Relaxed structures from a DFT study of the etch step (*Si)2(*SiCl)SiCl + MeOH(g) → (*Si)2(*SiCl)Si(OCH3) + HCl(g) (MeOH replacing Cl) on Si(100)-(2×1), with one Cl on each dimer atom

They can include metastable forms, forms that only their symmetry keeps from distorting, and reference structures, such as a clean host or a free molecule. Many lattices were held, and may come from another functional. Learned potentials proposed many of the starting structures, and made any amorphous part.

A slab (1 C, 8 Cl, 20 H, 1 O and 56 Si atoms), relaxed in r2SCAN+rVV10 with the first 32 atoms held:
86
Lattice="10.8715 0 0 0 10.8715 0 0 0 27.5" pbc="T T F"
H 0.805 0.805 6.004
H 6.24 0.804 6
H 1.913 1.913 6.004
H 7.35 1.914 6
H 3.523 3.523 6.004
H 8.958 3.522 6
H 4.63 4.63 6.004
H 10.068 4.632 6
H 0.804 6.24 6
H 6.241 6.241 6.004
H 1.914 7.35 6
H 7.348 7.348 6.004
H 3.522 8.958 6
H 8.959 8.959 6.004
H 4.632 10.068 6
H 10.066 10.066 6.004
Si 0 0 6.927
Si 5.436 0 6.927
Si 2.718 2.718 6.927
Si 8.154 2.718 6.927
Si 0 5.436 6.927
Si 5.436 5.436 6.927
Si 2.718 8.154 6.927
Si 8.154 8.154 6.927
Si 4.077 1.359 8.286
Si 9.513 1.359 8.286
Si 1.359 4.077 8.286
Si 6.795 4.077 8.286
Si 4.077 6.795 8.286
Si 9.513 6.795 8.286
Si 1.359 9.513 8.286
Si 6.795 9.513 8.286
Si 8.13 0.027 9.639
Si 5.457 2.7 9.641
Si 10.843 2.742 9.639
Si 8.171 5.415 9.645
Si 2.7 5.458 9.642
Si 0.028 8.129 9.639
Si 5.415 8.172 9.644
Si 2.741 10.844 9.639
Si 1.353 1.354 10.902
Si 4.081 4.081 10.925
Si 6.788 6.789 10.93
Si 9.517 9.516 10.903
Si 6.795 1.367 11.075
Si 9.507 4.079 11.08
Si 1.365 6.793 11.076
Si 4.078 9.506 11.078
Si 0 0 12.228
Si 2.708 2.711 12.213
Si 8.164 8.159 12.22
Si 5.434 5.433 12.273
Si 5.432 0.009 12.462
Si 8.141 2.73 12.485
Si 0.005 5.434 12.469
Si 2.728 8.141 12.483
Si 9.58 1.298 13.705
Si 4.004 1.442 13.696
Si 1.442 4.006 13.7
Si 9.451 6.87 13.702
Si 6.876 9.461 13.691
Si 1.298 9.579 13.705
Si 6.719 4.147 13.77
Si 4.141 6.715 13.769
Si 2.215 0.507 14.909
Si 0.507 2.213 14.911
Si 5.965 7.677 14.913
Si 10.374 8.666 14.915
Si 8.67 10.372 14.915
Si 4.925 3.193 14.979
Si 3.191 4.921 14.99
Si 7.683 5.949 14.951
Cl 5.526 2.313 16.739
Cl 2.296 5.496 16.754
Cl 8.384 5.481 16.829
Cl 5.472 8.378 16.814
Cl 2.677 0.007 16.853
Cl -0.001 2.661 16.855
Cl 10.849 8.234 16.87
Cl 8.224 10.834 16.869
O 5.281 5.282 17.385
H 5.5 6.222 17.397
H 4.42 3.994 18.717
C 4.998 4.918 18.735
H 4.403 5.689 19.235
H 5.924 4.748 19.296

A slab (1 C, 8 Cl, 20 H, 1 O and 56 Si atoms), relaxed in r2SCAN+rVV10 with the first 32 atoms held:
86
Lattice="10.8715 0 0 0 10.8715 0 0 0 27.5" pbc="T T F"
H 0.805 0.805 6.004
H 6.24 0.804 6
H 1.913 1.913 6.004
H 7.35 1.914 6
H 3.523 3.523 6.004
H 8.958 3.522 6
H 4.63 4.63 6.004
H 10.068 4.632 6
H 0.804 6.24 6
H 6.241 6.241 6.004
H 1.914 7.35 6
H 7.348 7.348 6.004
H 3.522 8.958 6
H 8.959 8.959 6.004
H 4.632 10.068 6
H 10.066 10.066 6.004
Si 0 0 6.927
Si 5.436 0 6.927
Si 2.718 2.718 6.927
Si 8.154 2.718 6.927
Si 0 5.436 6.927
Si 5.436 5.436 6.927
Si 2.718 8.154 6.927
Si 8.154 8.154 6.927
Si 4.077 1.359 8.286
Si 9.513 1.359 8.286
Si 1.359 4.077 8.286
Si 6.795 4.077 8.286
Si 4.077 6.795 8.286
Si 9.513 6.795 8.286
Si 1.359 9.513 8.286
Si 6.795 9.513 8.286
Si 8.138 0.015 9.639
Si 5.45 2.701 9.64
Si 10.856 2.733 9.644
Si 8.174 5.417 9.635
Si 2.695 5.465 9.642
Si 0.03 8.129 9.641
Si 5.404 8.178 9.641
Si 2.737 10.848 9.643
Si 1.361 1.349 10.934
Si 4.073 4.09 10.921
Si 6.789 6.796 10.909
Si 9.529 9.511 10.919
Si 6.781 1.345 11.055
Si 9.522 4.088 11.058
Si 1.378 6.812 11.087
Si 4.05 9.496 11.083
Si 2.717 2.728 12.242
Si 5.426 5.457 12.245
Si 8.153 8.154 12.217
Si 0.028 10.837 12.267
Si 8.149 2.715 12.412
Si 0.013 5.451 12.456
Si 2.713 8.157 12.54
Si 5.416 10.853 12.452
Si 9.556 1.295 13.652
Si 4.003 1.407 13.706
Si 1.421 4.03 13.724
Si 6.739 4.125 13.663
Si 9.454 6.87 13.692
Si 6.842 9.43 13.69
Si 4.161 6.734 13.788
Si 1.282 9.562 13.844
Si 0.441 2.236 14.874
Si 4.971 3.184 14.889
Si 3.268 4.878 14.929
Si 7.693 5.883 14.879
Si 8.599 10.417 14.88
Si 2.182 0.577 14.953
Si 6.028 7.613 14.956
Si 10.261 8.682 14.971
O 3.007 5.345 16.511
Cl 2.688 8.165 16.493
H 2.807 6.821 16.604
Cl 8.064 0.131 16.778
Cl 10.705 2.686 16.796
Cl 5.513 2.75 16.834
Cl 8.196 5.3 16.789
Cl 2.67 0.438 16.954
Cl 5.92 8.078 16.957
Cl 10.327 8.194 16.969
H 2.648 3.48 17.386
C 2.596 4.541 17.634
H 1.571 4.807 17.894
H 3.272 4.756 18.461

A slab (1 C, 8 Cl, 20 H, 1 O and 56 Si atoms), relaxed in r2SCAN+rVV10 with the first 32 atoms held:
86
Lattice="10.8715 0 0 0 10.8715 0 0 0 27.5" pbc="T T F"
H 0.805 0.805 6.004
H 6.24 0.804 6
H 1.913 1.913 6.004
H 7.35 1.914 6
H 3.523 3.523 6.004
H 8.958 3.522 6
H 4.63 4.63 6.004
H 10.068 4.632 6
H 0.804 6.24 6
H 6.241 6.241 6.004
H 1.914 7.35 6
H 7.348 7.348 6.004
H 3.522 8.958 6
H 8.959 8.959 6.004
H 4.632 10.068 6
H 10.066 10.066 6.004
Si 0 0 6.927
Si 5.436 0 6.927
Si 2.718 2.718 6.927
Si 8.154 2.718 6.927
Si 0 5.436 6.927
Si 5.436 5.436 6.927
Si 2.718 8.154 6.927
Si 8.154 8.154 6.927
Si 4.077 1.359 8.286
Si 9.513 1.359 8.286
Si 1.359 4.077 8.286
Si 6.795 4.077 8.286
Si 4.077 6.795 8.286
Si 9.513 6.795 8.286
Si 1.359 9.513 8.286
Si 6.795 9.513 8.286
Si 8.132 0.022 9.641
Si 5.458 2.695 9.641
Si 10.85 2.74 9.641
Si 8.176 5.414 9.641
Si 2.696 5.458 9.641
Si 0.022 8.131 9.641
Si 5.414 8.176 9.641
Si 2.74 10.85 9.641
Si 1.361 1.36 10.918
Si 4.077 4.077 10.918
Si 6.796 6.796 10.917
Si 9.513 9.512 10.917
Si 6.795 1.359 11.074
Si 9.513 4.077 11.074
Si 1.359 6.795 11.074
Si 4.077 9.514 11.074
Si 0.002 -0.001 12.235
Si 2.719 2.719 12.24
Si 5.436 5.437 12.236
Si 8.153 8.155 12.239
Si 5.437 0 12.472
Si 8.156 2.717 12.469
Si -0.001 5.437 12.472
Si 2.717 8.155 12.468
Si 9.581 1.291 13.715
Si 4.011 1.423 13.719
Si 1.422 4.01 13.721
Si 6.733 4.145 13.715
Si 4.146 6.733 13.714
Si 9.447 6.862 13.72
Si 6.861 9.446 13.721
Si 1.293 9.579 13.718
Si 2.215 0.503 14.932
Si 0.502 2.212 14.931
Si 4.933 3.227 14.92
Si 3.223 4.936 14.922
Si 7.648 5.943 14.93
Si 5.937 7.652 14.936
Si 10.369 8.66 14.932
Si 8.657 10.37 14.93
Cl 2.724 0.007 16.861
Cl 8.157 0.003 16.86
Cl 10.869 2.707 16.862
Cl 5.425 2.754 16.869
Cl 2.755 5.422 16.869
Cl 8.134 5.45 16.866
Cl 5.441 8.122 16.869
Cl 0 8.167 16.864
H 5.087 5.104 18.351
O 5.398 5.493 19.176
H 6.981 4.133 19.371
C 6.086 4.486 19.901
H 5.444 3.624 20.122
H 6.399 4.934 20.845

A slab (1 C, 8 Cl, 20 H, 1 O and 56 Si atoms), relaxed in r2SCAN+rVV10 with the first 32 atoms held:
86
Lattice="10.8715 0 0 0 10.8715 0 0 0 27.5" pbc="T T F"
H 0.805 0.805 6.004
H 6.24 0.804 6
H 1.913 1.913 6.004
H 7.35 1.914 6
H 3.523 3.523 6.004
H 8.958 3.522 6
H 4.63 4.63 6.004
H 10.068 4.632 6
H 0.804 6.24 6
H 6.241 6.241 6.004
H 1.914 7.35 6
H 7.348 7.348 6.004
H 3.522 8.958 6
H 8.959 8.959 6.004
H 4.632 10.068 6
H 10.066 10.066 6.004
Si 0 0 6.927
Si 5.436 0 6.927
Si 2.718 2.718 6.927
Si 8.154 2.718 6.927
Si 0 5.436 6.927
Si 5.436 5.436 6.927
Si 2.718 8.154 6.927
Si 8.154 8.154 6.927
Si 4.077 1.359 8.286
Si 9.513 1.359 8.286
Si 1.359 4.077 8.286
Si 6.795 4.077 8.286
Si 4.077 6.795 8.286
Si 9.513 6.795 8.286
Si 1.359 9.513 8.286
Si 6.795 9.513 8.286
Si 8.129 0.029 9.638
Si 5.457 2.7 9.643
Si 10.842 2.742 9.638
Si 8.172 5.415 9.643
Si 2.701 5.456 9.643
Si 0.028 8.13 9.639
Si 5.415 8.17 9.642
Si 2.742 10.844 9.64
Si 1.352 1.356 10.901
Si 4.083 4.082 10.928
Si 6.79 6.789 10.928
Si 9.516 9.519 10.901
Si 6.794 1.367 11.078
Si 9.505 4.078 11.078
Si 1.367 6.792 11.076
Si 4.079 9.505 11.076
Si -0.001 0.001 12.227
Si 2.707 2.711 12.215
Si 8.161 8.164 12.215
Si 5.443 5.429 12.274
Si 5.433 0.002 12.463
Si 8.141 2.731 12.488
Si 10.87 5.438 12.463
Si 2.732 8.139 12.483
Si 9.577 1.296 13.708
Si 4.002 1.432 13.692
Si 1.421 4.001 13.697
Si 9.439 6.869 13.692
Si 6.872 9.452 13.696
Si 1.296 9.575 13.7
Si 6.725 4.147 13.781
Si 4.155 6.717 13.765
Si 2.211 0.5 14.907
Si 0.505 2.205 14.915
Si 3.194 4.904 14.948
Si 5.969 7.679 14.946
Si 10.371 8.66 14.907
Si 8.668 10.367 14.914
Si 4.921 3.184 14.967
Si 7.688 5.951 14.968
Cl 5.44 2.311 16.758
Cl 8.558 5.433 16.761
Cl 2.421 5.472 16.789
Cl 5.403 8.45 16.789
Cl 2.648 0.002 16.856
Cl 0.036 2.648 16.871
Cl 10.866 8.223 16.857
Cl 8.226 10.838 16.87
O 5.498 5.373 17.109
H 4.823 6.063 17.132
H 6.551 4.3 18.486
C 5.79 5.077 18.477
H 4.896 4.709 18.992
H 6.178 5.964 18.991

A slab (1 C, 8 Cl, 20 H, 1 O and 56 Si atoms), relaxed in r2SCAN+rVV10 with the first 32 atoms held:
86
Lattice="10.8715 0 0 0 10.8715 0 0 0 27.5" pbc="T T F"
H 0.805 0.805 6.004
H 6.24 0.804 6
H 1.913 1.913 6.004
H 7.35 1.914 6
H 3.523 3.523 6.004
H 8.958 3.522 6
H 4.63 4.63 6.004
H 10.068 4.632 6
H 0.804 6.24 6
H 6.241 6.241 6.004
H 1.914 7.35 6
H 7.348 7.348 6.004
H 3.522 8.958 6
H 8.959 8.959 6.004
H 4.632 10.068 6
H 10.066 10.066 6.004
Si 0 0 6.927
Si 5.436 0 6.927
Si 2.718 2.718 6.927
Si 8.154 2.718 6.927
Si 0 5.436 6.927
Si 5.436 5.436 6.927
Si 2.718 8.154 6.927
Si 8.154 8.154 6.927
Si 4.077 1.359 8.286
Si 9.513 1.359 8.286
Si 1.359 4.077 8.286
Si 6.795 4.077 8.286
Si 4.077 6.795 8.286
Si 9.513 6.795 8.286
Si 1.359 9.513 8.286
Si 6.795 9.513 8.286
Si 8.132 0.022 9.641
Si 5.458 2.695 9.641
Si 10.849 2.74 9.641
Si 8.175 5.414 9.641
Si 2.696 5.458 9.641
Si 0.022 8.132 9.641
Si 5.414 8.176 9.641
Si 2.74 10.85 9.641
Si 1.36 1.36 10.917
Si 4.077 4.076 10.917
Si 6.795 6.794 10.918
Si 9.513 9.513 10.918
Si 6.796 1.359 11.075
Si 9.512 4.078 11.074
Si 1.359 6.795 11.074
Si 4.077 9.513 11.074
Si 0.001 0.001 12.237
Si 2.719 2.717 12.238
Si 5.436 5.434 12.238
Si 8.154 8.153 12.238
Si 5.437 0 12.471
Si 8.153 2.72 12.47
Si -0.001 5.437 12.47
Si 2.718 8.154 12.469
Si 9.578 1.294 13.717
Si 4.015 1.427 13.718
Si 1.426 4.013 13.716
Si 6.728 4.143 13.72
Si 4.144 6.73 13.717
Si 9.447 6.862 13.721
Si 6.861 9.445 13.719
Si 1.293 9.578 13.716
Si 2.219 0.501 14.925
Si 0.51 2.21 14.922
Si 4.934 3.222 14.936
Si 3.224 4.931 14.924
Si 7.651 5.938 14.932
Si 5.939 7.648 14.932
Si 10.369 8.66 14.931
Si 8.657 10.369 14.929
Cl 2.706 0.026 16.866
Cl 8.153 0 16.858
Cl 0.031 2.692 16.873
Cl 5.392 2.742 16.877
Cl 2.726 5.411 16.864
Cl 8.153 5.434 16.861
Cl 5.435 8.142 16.863
Cl 0 8.175 16.866
H 2.429 2.909 18.339
O 2.798 2.725 19.208
H 1.471 1.135 19.536
C 1.795 2.084 19.983
H 0.916 2.724 20.13
H 2.236 1.874 20.958

A slab (1 C, 7 Cl, 19 H, 1 O and 56 Si atoms), relaxed in r2SCAN+rVV10 with the first 32 atoms held:
84
Lattice="10.8715 0 0 0 10.8715 0 0 0 27.5" pbc="T T F"
H 0.805 0.805 6.004
H 6.24 0.804 6
H 1.913 1.913 6.004
H 7.35 1.914 6
H 3.523 3.523 6.004
H 8.958 3.522 6
H 4.63 4.63 6.004
H 10.068 4.632 6
H 0.804 6.24 6
H 6.241 6.241 6.004
H 1.914 7.35 6
H 7.348 7.348 6.004
H 3.522 8.958 6
H 8.959 8.959 6.004
H 4.632 10.068 6
H 10.066 10.066 6.004
Si 0 0 6.927
Si 5.436 0 6.927
Si 2.718 2.718 6.927
Si 8.154 2.718 6.927
Si 0 5.436 6.927
Si 5.436 5.436 6.927
Si 2.718 8.154 6.927
Si 8.154 8.154 6.927
Si 4.077 1.359 8.286
Si 9.513 1.359 8.286
Si 1.359 4.077 8.286
Si 6.795 4.077 8.286
Si 4.077 6.795 8.286
Si 9.513 6.795 8.286
Si 1.359 9.513 8.286
Si 6.795 9.513 8.286
Si 8.131 0.022 9.64
Si 5.453 2.696 9.642
Si 10.851 2.739 9.642
Si 8.179 5.412 9.639
Si 2.696 5.457 9.642
Si 0.023 8.127 9.639
Si 5.414 8.177 9.639
Si 2.738 10.856 9.643
Si 1.363 1.368 10.928
Si 4.072 4.075 10.924
Si 6.798 6.793 10.91
Si 9.513 9.508 10.91
Si 6.791 1.358 11.072
Si 9.514 4.075 11.075
Si 1.357 6.791 11.075
Si 4.076 9.516 11.07
Si 5.444 5.431 12.228
Si 8.153 8.152 12.232
Si 0.002 10.863 12.228
Si 2.711 2.732 12.266
Si 5.434 0.001 12.471
Si 8.15 2.715 12.465
Si 0.002 5.428 12.477
Si 2.722 8.153 12.461
Si 9.571 1.278 13.699
Si 4.013 1.426 13.729
Si 6.724 4.135 13.717
Si 4.15 6.726 13.695
Si 9.443 6.856 13.709
Si 6.86 9.442 13.715
Si 1.296 9.572 13.713
Si 1.424 4.029 13.766
Si 2.208 0.503 14.925
Si 0.483 2.199 14.912
Si 4.918 3.234 14.934
Si 7.646 5.937 14.921
Si 5.935 7.646 14.922
Si 10.371 8.647 14.921
Si 8.658 10.357 14.926
Si 3.235 4.982 14.969
O 2.982 5.589 16.464
Cl 0.018 8.123 16.848
Cl 2.682 0.031 16.875
Cl 10.769 2.606 16.85
Cl 5.439 2.743 16.874
Cl 8.16 5.444 16.856
Cl 5.429 8.142 16.854
Cl 8.149 10.848 16.859
H 2.595 3.867 17.596
C 2.386 4.941 17.589
H 1.305 5.098 17.573
H 2.809 5.395 18.486

A slab (1 C, 7 Cl, 19 H, 1 O and 56 Si atoms), relaxed in r2SCAN+rVV10 with the first 32 atoms held:
84
Lattice="10.8715 0 0 0 10.8715 0 0 0 27.5" pbc="T T F"
H 0.805 0.805 6.004
H 6.24 0.804 6
H 1.913 1.913 6.004
H 7.35 1.914 6
H 3.523 3.523 6.004
H 8.958 3.522 6
H 4.63 4.63 6.004
H 10.068 4.632 6
H 0.804 6.24 6
H 6.241 6.241 6.004
H 1.914 7.35 6
H 7.348 7.348 6.004
H 3.522 8.958 6
H 8.959 8.959 6.004
H 4.632 10.068 6
H 10.066 10.066 6.004
Si 0 0 6.927
Si 5.436 0 6.927
Si 2.718 2.718 6.927
Si 8.154 2.718 6.927
Si 0 5.436 6.927
Si 5.436 5.436 6.927
Si 2.718 8.154 6.927
Si 8.154 8.154 6.927
Si 4.077 1.359 8.286
Si 9.513 1.359 8.286
Si 1.359 4.077 8.286
Si 6.795 4.077 8.286
Si 4.077 6.795 8.286
Si 9.513 6.795 8.286
Si 1.359 9.513 8.286
Si 6.795 9.513 8.286
Si 8.133 0.021 9.64
Si 5.457 2.696 9.639
Si 10.852 2.739 9.642
Si 8.176 5.415 9.638
Si 2.695 5.458 9.643
Si 0.021 8.132 9.642
Si 5.414 8.173 9.641
Si 2.738 10.849 9.638
Si 1.361 1.357 10.92
Si 4.077 4.076 10.918
Si 6.795 6.792 10.919
Si 9.512 9.512 10.922
Si 6.795 1.359 11.069
Si 9.52 4.086 11.069
Si 1.358 6.796 11.077
Si 4.065 9.504 11.069
Si 2.718 2.719 12.24
Si 5.434 5.436 12.239
Si 8.154 8.15 12.242
Si 0.002 10.87 12.242
Si 5.426 10.862 12.45
Si 8.161 2.726 12.451
Si 0.005 5.439 12.48
Si 2.713 8.148 12.481
Si 9.58 1.311 13.704
Si 4.014 1.409 13.705
Si 1.44 4.019 13.728
Si 6.741 4.138 13.704
Si 4.131 6.711 13.728
Si 9.448 6.866 13.736
Si 6.84 9.442 13.703
Si 1.283 9.574 13.738
Si 2.216 0.504 14.93
Si 0.509 2.221 14.923
Si 4.972 3.179 14.914
Si 7.646 5.936 14.928
Si 5.929 7.642 14.922
Si 10.314 8.706 14.941
Si 8.612 10.409 14.895
Si 3.278 4.872 14.956
O 3.003 5.149 16.547
H 1.042 5.847 16.59
H 2.308 7.113 16.582
Cl 8.096 0.052 16.818
Cl 5.478 2.676 16.843
Cl 2.718 0.003 16.864
Cl 0.025 2.735 16.861
Cl 8.151 5.439 16.862
Cl 5.418 8.124 16.861
C 2.04 6.116 16.955
Cl 10.636 8.384 16.956
H 2.023 6.141 18.045

A slab (1 C, 7 Cl, 19 H, 1 O and 56 Si atoms), relaxed in r2SCAN+rVV10 with the first 32 atoms held:
84
Lattice="10.8715 0 0 0 10.8715 0 0 0 27.5" pbc="T T F"
H 0.805 0.805 6.004
H 6.24 0.804 6
H 1.913 1.913 6.004
H 7.35 1.914 6
H 3.523 3.523 6.004
H 8.958 3.522 6
H 4.63 4.63 6.004
H 10.068 4.632 6
H 0.804 6.24 6
H 6.241 6.241 6.004
H 1.914 7.35 6
H 7.348 7.348 6.004
H 3.522 8.958 6
H 8.959 8.959 6.004
H 4.632 10.068 6
H 10.066 10.066 6.004
Si 0 0 6.927
Si 5.436 0 6.927
Si 2.718 2.718 6.927
Si 8.154 2.718 6.927
Si 0 5.436 6.927
Si 5.436 5.436 6.927
Si 2.718 8.154 6.927
Si 8.154 8.154 6.927
Si 4.077 1.359 8.286
Si 9.513 1.359 8.286
Si 1.359 4.077 8.286
Si 6.795 4.077 8.286
Si 4.077 6.795 8.286
Si 9.513 6.795 8.286
Si 1.359 9.513 8.286
Si 6.795 9.513 8.286
Si 8.131 0.023 9.64
Si 5.457 2.699 9.641
Si 10.849 2.74 9.64
Si 8.17 5.416 9.643
Si 2.696 5.458 9.641
Si 0.025 8.131 9.639
Si 5.414 8.175 9.642
Si 2.742 10.846 9.639
Si 1.36 1.355 10.911
Si 4.077 4.08 10.921
Si 6.785 6.791 10.927
Si 9.514 9.511 10.912
Si 6.794 1.361 11.072
Si 9.508 4.076 11.07
Si 1.362 6.796 11.075
Si 4.078 9.511 11.075
Si -0.001 0 12.232
Si 2.721 2.709 12.228
Si 8.159 8.15 12.232
Si 5.42 5.44 12.261
Si 5.437 0.002 12.468
Si 8.151 2.719 12.471
Si 0 5.432 12.46
Si 2.726 8.15 12.476
Si 9.581 1.293 13.714
Si 4.016 1.428 13.719
Si 1.427 4.005 13.694
Si 6.723 4.139 13.725
Si 9.451 6.856 13.714
Si 6.873 9.453 13.705
Si 1.296 9.58 13.709
Si 4.124 6.726 13.76
Si 2.213 0.507 14.921
Si 0.505 2.22 14.92
Si 4.918 3.236 14.935
Si 7.648 5.941 14.923
Si 5.951 7.663 14.913
Si 10.377 8.652 14.921
Si 8.668 10.366 14.927
Si 3.17 4.921 14.97
O 2.541 5.177 16.454
Cl 0.022 8.128 16.848
Cl 2.701 0 16.859
Cl 8.181 0.001 16.862
Cl 0.008 2.725 16.853
Cl 5.417 2.709 16.872
Cl 8.12 5.455 16.869
Cl 5.527 8.225 16.856
C 3.159 5.709 17.626
H 3.082 6.799 17.621
H 4.212 5.42 17.692
H 2.621 5.308 18.486

A slab (1 C, 7 Cl, 19 H, 1 O and 56 Si atoms), relaxed in r2SCAN+rVV10 with the first 32 atoms held:
84
Lattice="10.8715 0 0 0 10.8715 0 0 0 27.5" pbc="T T F"
H 0.805 0.805 6.004
H 6.24 0.804 6
H 1.913 1.913 6.004
H 7.35 1.914 6
H 3.523 3.523 6.004
H 8.958 3.522 6
H 4.63 4.63 6.004
H 10.068 4.632 6
H 0.804 6.24 6
H 6.241 6.241 6.004
H 7.348 7.348 6.004
H 1.914 7.35 6
H 3.522 8.958 6
H 8.959 8.959 6.004
H 4.632 10.068 6
H 10.066 10.066 6.004
Si 0 0 6.927
Si 5.436 0 6.927
Si 2.718 2.718 6.927
Si 8.154 2.718 6.927
Si 0 5.436 6.927
Si 5.436 5.436 6.927
Si 2.718 8.154 6.927
Si 8.154 8.154 6.927
Si 4.077 1.359 8.286
Si 9.513 1.359 8.286
Si 1.359 4.077 8.286
Si 6.795 4.077 8.286
Si 4.077 6.795 8.286
Si 9.513 6.795 8.286
Si 1.359 9.513 8.286
Si 6.795 9.513 8.286
Si 8.132 0.022 9.64
Si 5.455 2.696 9.641
Si 10.852 2.739 9.643
Si 8.179 5.413 9.639
Si 2.697 5.456 9.641
Si 0.023 8.129 9.64
Si 5.415 8.176 9.64
Si 2.739 10.855 9.644
Si 1.363 1.367 10.929
Si 4.074 4.074 10.922
Si 6.798 6.793 10.913
Si 9.513 9.51 10.914
Si 6.792 1.358 11.073
Si 9.513 4.074 11.075
Si 1.357 6.791 11.074
Si 4.078 9.515 11.071
Si 5.442 5.432 12.23
Si 8.152 8.154 12.235
Si 0.002 10.865 12.234
Si 2.715 2.73 12.262
Si 5.436 -0.001 12.473
Si 8.15 2.715 12.468
Si 0.002 5.427 12.474
Si 2.721 8.152 12.461
Si 9.571 1.28 13.708
Si 4.015 1.425 13.728
Si 6.723 4.135 13.718
Si 4.145 6.724 13.699
Si 9.444 6.855 13.711
Si 6.86 9.442 13.721
Si 1.296 9.571 13.715
Si 1.426 4.025 13.756
Si 2.211 0.501 14.925
Si 0.49 2.201 14.914
Si 4.918 3.232 14.937
Si 7.645 5.936 14.922
Si 5.932 7.643 14.924
Si 10.373 8.644 14.924
Si 8.661 10.355 14.933
Si 3.227 4.977 14.972
O 2.95 5.589 16.459
Cl 0.021 8.12 16.85
Cl 2.693 0.023 16.872
Cl 10.807 2.639 16.856
Cl 5.453 2.734 16.872
Cl 8.148 5.445 16.86
Cl 5.433 8.132 16.86
Cl 8.165 10.844 16.87
H 2.676 3.848 17.596
C 2.493 4.925 17.639
H 1.423 5.105 17.762
H 3.038 5.347 18.485

A slab (1 C, 7 Cl, 19 H, 1 O and 56 Si atoms), relaxed in r2SCAN+rVV10 with the first 32 atoms held:
84
Lattice="10.8715 0 0 0 10.8715 0 0 0 27.5" pbc="T T F"
H 0.805 0.805 6.004
H 6.24 0.804 6
H 1.913 1.913 6.004
H 7.35 1.914 6
H 3.523 3.523 6.004
H 8.958 3.522 6
H 4.63 4.63 6.004
H 10.068 4.632 6
H 0.804 6.24 6
H 6.241 6.241 6.004
H 1.914 7.35 6
H 7.348 7.348 6.004
H 3.522 8.958 6
H 8.959 8.959 6.004
H 4.632 10.068 6
H 10.066 10.066 6.004
Si 0 0 6.927
Si 5.436 0 6.927
Si 2.718 2.718 6.927
Si 8.154 2.718 6.927
Si 0 5.436 6.927
Si 5.436 5.436 6.927
Si 2.718 8.154 6.927
Si 8.154 8.154 6.927
Si 4.077 1.359 8.286
Si 9.513 1.359 8.286
Si 1.359 4.077 8.286
Si 6.795 4.077 8.286
Si 4.077 6.795 8.286
Si 9.513 6.795 8.286
Si 1.359 9.513 8.286
Si 6.795 9.513 8.286
Si 8.131 0.022 9.64
Si 5.454 2.696 9.641
Si 10.852 2.738 9.642
Si 8.178 5.412 9.639
Si 2.696 5.456 9.641
Si 0.022 8.129 9.639
Si 5.415 8.177 9.639
Si 2.739 10.855 9.643
Si 1.363 1.366 10.928
Si 4.073 4.074 10.922
Si 6.797 6.794 10.913
Si 9.512 9.51 10.914
Si 6.792 1.357 11.072
Si 9.514 4.074 11.074
Si 1.358 6.793 11.074
Si 4.078 9.515 11.071
Si 5.441 5.434 12.23
Si 8.152 8.153 12.235
Si 0 10.867 12.233
Si 2.715 2.729 12.261
Si 5.436 -0.001 12.473
Si 8.151 2.715 12.465
Si 0.003 5.427 12.473
Si 2.719 8.155 12.461
Si 9.57 1.281 13.707
Si 4.015 1.426 13.728
Si 6.725 4.138 13.714
Si 4.145 6.727 13.7
Si 9.446 6.855 13.709
Si 6.86 9.442 13.72
Si 1.295 9.576 13.715
Si 1.428 4.028 13.754
Si 2.208 0.508 14.928
Si 0.486 2.207 14.913
Si 4.923 3.233 14.931
Si 7.649 5.936 14.922
Si 5.933 7.642 14.923
Si 10.374 8.645 14.921
Si 8.659 10.357 14.933
Si 3.231 4.977 14.971
O 2.945 5.566 16.467
Cl 10.784 2.649 16.848
Cl 0.027 8.117 16.844
Cl 2.689 0.047 16.878
Cl 5.472 2.735 16.863
Cl 8.158 5.44 16.857
Cl 5.428 8.13 16.859
Cl 8.155 10.844 16.869
H 2.618 3.753 17.476
C 2.561 4.835 17.634
H 1.536 5.104 17.897
H 3.237 5.112 18.445
